Relaxed structures: Cc Cu2GeS3(010) on P-43m Cu3NbS4(110)

2 cells of Cu2GeS3(010) on 2 of Cu3NbS4(110), with [101] along [1-10]; the film is strained by +4.4% and +3.5% in the plane and −2.8% along its normal. The learned potential PET-MAD placed the film on the substrate, for up to three pairs of terminations. DFT then relaxed up to 6 Å on each side of the interface, with the rest of the substrate held and the rest of the film rigid, and the same atoms of each slab alone.

The interface (62 Cu, 16 Ge, 10 Nb and 88 S atoms), relaxed in r2SCAN+rVV10:
176
Lattice="0 7.7043 0 -10.8955 0 0 0 0 53.76" pbc="T T F"
S -6.721 4.192 6.698
S -1.273 4.192 6.698
Cu -7.93 5.982 7.138
Cu -2.482 5.982 7.138
Nb -8.159 3.847 8.521
Nb -2.711 3.847 8.521
S -9.537 2.036 8.588
S -4.089 2.036 8.588
Cu -10.883 3.936 8.623
Cu -5.435 3.936 8.623
S -9.496 5.806 8.695
S -4.048 5.806 8.695
S -6.861 3.815 10.441
S -1.413 3.815 10.441
Cu -8.23 1.929 10.491
Cu -2.782 1.929 10.491
Cu -8.129 5.737 10.547
Cu -2.681 5.737 10.547
S -6.837 0.001 10.558
S -1.389 0.001 10.558
Nb -8.172 0 12.44
Cu -5.448 0 12.44
Nb -2.724 0 12.44
Cu 0 0 12.44
S -9.506 1.887 12.44
S -4.059 1.887 12.44
S -9.506 5.817 12.44
S -4.059 5.817 12.44
S -6.837 0 14.328
S -1.389 0 14.328
Cu -8.172 1.926 14.367
Cu -2.724 1.926 14.367
S -6.837 3.852 14.405
S -1.389 3.852 14.405
Cu -8.172 5.778 14.367
Cu -2.724 5.778 14.367
S -9.506 1.965 16.292
S -4.059 1.965 16.292
Nb -8.172 3.852 16.292
Cu -5.448 3.852 16.292
Nb -2.724 3.852 16.292
Cu 0 3.852 16.292
S -9.506 5.74 16.292
S -4.059 5.74 16.292
Cu -8.172 1.926 18.219
Cu -2.724 1.926 18.219
S -6.837 3.852 18.18
S -1.389 3.852 18.18
Cu -8.172 5.778 18.219
Cu -2.724 5.778 18.219
S -6.837 0 18.257
S -1.389 0 18.257
Nb -8.172 0 20.145
Cu -5.448 0 20.145
Nb -2.724 0 20.145
Cu 0 0 20.145
S -9.506 1.887 20.145
S -4.059 1.887 20.145
S -9.506 5.817 20.145
S -4.059 5.817 20.145
Cu -8.031 5.67 21.918
S -6.848 3.747 22.009
Cu -2.655 5.665 22.006
S -6.821 7.695 22.018
S -1.39 7.687 22.03
Cu -8.251 1.906 22.109
Cu -2.794 1.928 22.156
S -1.453 3.767 22.242
Cu -5.385 3.945 23.708
S -9.38 5.801 23.708
S -4.081 5.781 23.728
Cu -10.8 3.987 23.852
S -9.505 2.07 24.005
S -4.141 2.07 23.982
Nb -8.085 3.903 24.019
Nb -2.74 3.932 24.244
S -1.042 5.266 25.509
Cu -8.133 6.106 25.571
Cu -2.98 6.335 25.582
S -6.539 4.5 25.673
Ge -5.003 1.644 26.885
S -3.531 3.47 26.971
S -9.306 3.491 27.123
S -9.259 7.187 27.148
Cu -4.854 5.323 27.265
S -3.797 7.408 27.252
Ge -10.581 5.286 27.361
Cu -10.215 1.488 27.5
S -6.409 1.631 28.741
Cu -7.776 3.448 28.828
Cu -7.692 7.42 28.843
S -1.066 1.56 28.945
Cu -2.306 3.516 28.869
S -6.484 5.413 28.931
Cu -2.331 7.355 29.014
S -1.09 5.446 29.06
Cu -5.167 1.526 30.668
Ge -10.552 1.706 30.677
S -9.195 3.495 30.695
S -3.82 3.518 30.692
Ge -5.132 5.538 30.668
S -9.207 7.382 30.69
S -3.825 7.368 30.74
Cu -10.462 5.414 30.777
S -6.509 1.574 32.535
S -1.084 1.598 32.531
Cu -7.841 3.477 32.518
S -6.532 5.45 32.531
S -1.062 5.426 32.535
Cu -2.393 7.329 32.518
Ge -2.396 3.624 32.565
Ge -7.844 7.476 32.565
Cu -10.505 1.572 34.331
Cu -5.061 1.567 34.328
S -3.774 3.505 34.309
Cu -10.509 5.419 34.328
Cu -5.058 5.424 34.331
S -9.222 7.357 34.309
S -9.216 3.507 34.355
S -3.768 7.359 34.355
S -6.531 1.6 36.134
S -1.061 1.576 36.126
Cu -2.388 3.481 36.139
Ge -7.843 3.624 36.104
S -6.509 5.428 36.126
S -1.083 5.452 36.134
Cu -7.835 7.333 36.139
Ge -2.395 7.476 36.104
Cu -10.565 1.55 37.947
Cu -5.117 5.403 37.947
Ge -5.12 1.698 37.993
S -9.256 3.524 37.959
S -3.785 3.501 37.963
Ge -10.568 5.55 37.993
S -9.233 7.353 37.963
S -3.808 7.376 37.959
S -6.498 1.579 39.738
S -1.05 5.431 39.738
S -1.044 1.581 39.784
Cu -7.782 3.498 39.759
Cu -2.337 3.493 39.756
S -6.492 5.433 39.784
Cu -7.785 7.345 39.756
Cu -2.334 7.35 39.759
Ge -10.566 1.698 41.532
Ge -5.119 5.55 41.532
Cu -5.112 1.555 41.568
S -9.233 3.502 41.554
S -3.807 3.526 41.563
Cu -10.559 5.407 41.568
S -9.255 7.378 41.563
S -3.785 7.354 41.554
S -6.509 1.568 43.378
S -1.088 1.611 43.383
Cu -7.845 3.47 43.415
Ge -2.414 3.63 43.426
S -1.061 5.42 43.378
S -6.536 5.463 43.383
Cu -2.397 7.322 43.415
Ge -7.862 7.482 43.426
Cu -10.53 1.597 45.208
Cu -5.121 1.592 45.23
S -3.791 3.511 45.166
Cu -10.569 5.444 45.23
Cu -5.082 5.449 45.208
S -9.239 7.363 45.166
S -9.261 3.537 45.262
S -3.813 7.389 45.262
Ge -7.449 3.52 46.501
Cu -1.938 3.544 46.473
Cu -7.385 7.396 46.473
Ge -2.001 7.372 46.501
S -1.027 1.536 47.07
S -6.482 1.673 47.127
S -6.475 5.388 47.07
S -1.034 5.525 47.127

The strained slab of Cc Cu2GeS3(010) alone (32 Cu, 16 Ge and 48 S atoms), relaxed in r2SCAN+rVV10:
96
Lattice="0 7.7043 0 -10.8955 0 0 0 0 33.6" pbc="T T F"
S -9.171 3.58 6.735
S -3.723 7.431 6.735
S -3.715 3.476 6.784
S -9.163 7.329 6.785
Cu -10.079 1.612 7.347
Cu -4.631 5.463 7.347
Ge -4.68 1.592 7.372
Ge -10.128 5.445 7.372
S -6.515 1.611 8.589
Cu -7.795 3.533 8.598
Cu -2.302 3.506 8.609
S -1.067 5.463 8.589
Cu -7.749 7.357 8.608
Cu -2.347 7.386 8.598
S -1.024 1.585 8.681
S -6.472 5.436 8.681
Cu -5.095 1.542 10.413
Ge -10.546 1.707 10.428
Cu -10.542 5.394 10.413
Ge -5.098 5.559 10.428
S -9.198 3.499 10.461
S -3.78 3.539 10.461
S -9.227 7.391 10.461
S -3.75 7.351 10.461
S -6.474 1.566 12.287
S -1.049 1.589 12.283
Cu -7.806 3.468 12.27
Ge -2.361 3.615 12.317
S -6.497 5.441 12.283
S -1.026 5.418 12.287
Cu -2.358 7.32 12.27
Ge -7.809 7.468 12.317
Cu -10.47 1.563 14.083
Cu -5.026 1.559 14.08
S -9.181 3.498 14.107
S -3.739 3.497 14.061
Cu -10.473 5.411 14.08
Cu -5.023 5.415 14.083
S -9.187 7.349 14.061
S -3.733 7.35 14.107
S -6.495 1.591 15.886
S -1.026 1.568 15.878
Cu -2.353 3.473 15.891
Ge -7.807 3.615 15.856
S -6.474 5.42 15.878
S -1.048 5.443 15.886
Cu -7.8 7.325 15.891
Ge -2.36 7.467 15.856
Cu -10.53 1.542 17.698
Ge -5.085 1.689 17.745
S -9.221 3.515 17.711
S -3.75 3.492 17.715
Cu -5.082 5.394 17.698
Ge -10.533 5.542 17.745
S -9.198 7.344 17.715
S -3.773 7.367 17.711
S -6.463 1.57 19.49
S -1.009 1.572 19.536
Cu -7.746 3.489 19.511
Cu -2.302 3.485 19.508
S -6.457 5.424 19.536
S -1.015 5.423 19.49
Cu -7.75 7.337 19.508
Cu -2.299 7.341 19.511
Cu -5.077 1.547 21.32
Ge -10.531 1.689 21.284
S -9.198 3.494 21.306
S -3.772 3.517 21.315
Cu -10.524 5.399 21.32
Ge -5.083 5.541 21.284
S -3.75 7.346 21.306
S -9.219 7.369 21.315
S -6.474 1.56 23.13
S -1.053 1.603 23.135
S -1.026 5.412 23.13
S -6.501 5.455 23.135
Cu -7.81 3.462 23.167
Ge -2.379 3.621 23.178
Cu -2.362 7.314 23.167
Ge -7.827 7.473 23.178
S -3.756 3.503 24.918
S -9.204 7.355 24.918
Cu -10.495 1.588 24.96
Cu -5.086 1.583 24.983
S -9.226 3.528 25.014
Cu -10.534 5.435 24.983
Cu -5.047 5.441 24.96
S -3.778 7.381 25.014
Cu -1.902 3.535 26.225
Cu -7.35 7.388 26.225
Ge -7.413 3.512 26.253
Ge -1.966 7.364 26.253
S -0.992 1.528 26.822
S -6.44 5.38 26.822
S -6.447 1.665 26.879
S -0.999 5.517 26.879
